Relaxed structures from a DFT study of Nb in place of Hf at the 180° domain wall on (010) in polar orthorhombic (Pca21) HfO2

They can include metastable forms and reference structures, such as a clean host or a free molecule. Learned potentials proposed many of the starting structures, and made any amorphous part.

The defect with the wall at one place (Hf55NbO112, charge +1), relaxed in r2SCAN+rVV10:
168
Lattice="5.0433 5.2312 0 -5.0433 5.2312 0 0.0001 0.0002 35.0619" pbc="T T T"
O -1.221 1.367 0.225
O -3.743 6.482 0.224
O 1.3 6.482 0.224
O -1.221 6.598 0.225
Hf 0.076 2.796 1.152
Hf -2.445 5.051 1.151
Hf 2.598 5.051 1.151
Hf 0.076 8.028 1.152
O -3.096 3.283 2.111
O 1.947 3.283 2.111
O -0.575 4.564 2.111
O -0.575 9.795 2.111
O -0.562 1.948 2.885
O -3.085 5.899 2.885
O 1.959 5.899 2.885
O -0.563 7.179 2.885
Hf 0.098 0.175 3.836
Hf 0.098 5.406 3.835
Hf -2.423 7.671 3.835
Hf 2.62 7.671 3.835
O -1.168 3.85 4.798
O -3.69 3.994 4.799
O 1.353 3.994 4.798
O -1.168 9.082 4.799
O -1.163 1.231 5.218
O -1.163 6.463 5.218
O -3.684 6.613 5.218
O 1.359 6.613 5.218
Hf 0.094 2.786 6.159
Hf -2.427 5.058 6.159
Hf 2.616 5.058 6.159
Hf 0.095 8.017 6.16
O -3.112 3.302 7.154
O 1.931 3.301 7.153
O -0.59 4.542 7.152
O -0.592 9.772 7.153
O -0.579 1.931 7.885
O -3.1 5.911 7.885
O 1.943 5.91 7.886
O -0.578 7.163 7.886
Hf 0.105 0.17 8.841
Hf 0.106 5.4 8.842
Hf -2.415 7.673 8.841
Hf 2.627 7.672 8.842
O -1.163 3.841 9.824
O -3.685 3.999 9.827
O 1.359 3.998 9.828
O -1.161 9.074 9.83
O -1.146 1.222 10.238
O -1.147 6.455 10.236
O -3.668 6.618 10.233
O 1.375 6.617 10.236
Hf 0.106 2.779 11.171
Hf -2.418 5.06 11.168
Hf 2.627 5.056 11.174
Hf 0.105 8.013 11.171
O -3.108 3.307 12.18
O 1.932 3.304 12.184
O -0.591 4.533 12.173
O -0.594 9.759 12.197
O -0.567 1.928 12.91
O -3.09 5.915 12.903
O 1.955 5.911 12.905
O -0.565 7.163 12.907
Hf 0.115 5.391 13.842
Hf 2.646 7.675 13.848
Hf 0.127 0.168 13.861
Hf -2.392 7.673 13.857
O -1.146 3.831 14.849
O 1.372 4.005 14.846
O -3.667 4.005 14.852
O -1.14 9.062 14.908
O -1.125 6.431 15.244
O 1.39 6.616 15.245
O -1.124 1.21 15.275
O -3.644 6.625 15.252
Hf 0.128 2.782 16.187
Hf -2.402 5.055 16.193
Hf 2.618 5.069 16.182
Hf 0.135 7.977 16.192
O -3.08 3.285 17.178
O 1.966 3.306 17.187
O -0.587 4.512 17.213
O -0.523 9.805 17.288
O -0.52 1.889 17.939
O -3.171 5.893 17.923
O 1.939 5.923 17.892
O -0.61 7.145 17.884
Nb 0.099 0.165 18.886
Hf 0.116 5.404 18.889
Hf -2.421 7.678 18.886
Hf 2.645 7.677 18.868
O 1.379 4.017 19.841
O -3.702 4.067 19.799
O -1.127 9.092 19.803
O -1.16 3.819 19.855
O -1.117 1.16 20.187
O -1.153 6.467 20.246
O -3.695 6.615 20.232
O 1.392 6.652 20.24
Hf 0.118 2.801 21.233
Hf -2.41 5.071 21.232
Hf 2.629 5.059 21.236
Hf 0.106 8.025 21.232
O -3.087 3.298 22.144
O 1.966 3.285 22.156
O -0.557 4.57 22.165
O -0.57 9.789 22.163
O -0.609 1.934 22.898
O -3.114 5.916 22.922
O 1.926 5.912 22.921
O -0.588 7.179 22.925
Hf 0.063 0.183 23.914
Hf 0.065 5.415 23.92
Hf -2.453 7.673 23.922
Hf 2.583 7.675 23.909
O 1.284 3.865 24.812
O -1.239 3.989 24.813
O 3.805 3.993 24.818
O 1.282 9.098 24.81
O -1.211 1.261 25.259
O 1.31 1.368 25.266
O -1.21 6.489 25.269
O 1.313 6.602 25.267
Hf 0.016 2.801 26.221
Hf -2.505 5.054 26.221
Hf 2.539 5.057 26.221
Hf 0.018 8.034 26.222
O -1.857 3.282 27.153
O -4.377 4.574 27.152
O 0.665 4.574 27.151
O -1.857 8.514 27.153
O 0.668 1.949 27.929
O -1.854 5.906 27.929
O 3.192 5.908 27.927
O 0.668 7.18 27.929
Hf 0.009 0.179 28.906
Hf 0.009 5.41 28.905
Hf -2.513 7.676 28.905
Hf 2.531 7.676 28.906
O 1.268 3.858 29.835
O -1.254 3.995 29.835
O 3.79 3.996 29.835
O 1.268 9.09 29.835
O -1.245 1.378 30.264
O -3.767 6.476 30.265
O 1.277 6.475 30.264
O -1.245 6.609 30.264
Hf 0.009 2.795 31.226
Hf -2.513 5.058 31.226
Hf 2.53 5.057 31.226
Hf 0.008 8.026 31.226
O -1.855 3.284 32.17
O -4.377 4.568 32.17
O 0.667 4.568 32.17
O -1.855 8.515 32.17
O 0.679 1.951 32.947
O -1.843 5.9 32.947
O 3.201 5.9 32.947
O 0.679 7.183 32.947
Hf 0.03 0.182 33.91
Hf 0.03 5.413 33.91
Hf -2.492 7.668 33.91
Hf 2.551 7.668 33.91
O -1.193 3.865 34.832
O -3.715 3.984 34.832
O 1.328 3.984 34.832
O -1.193 9.096 34.832
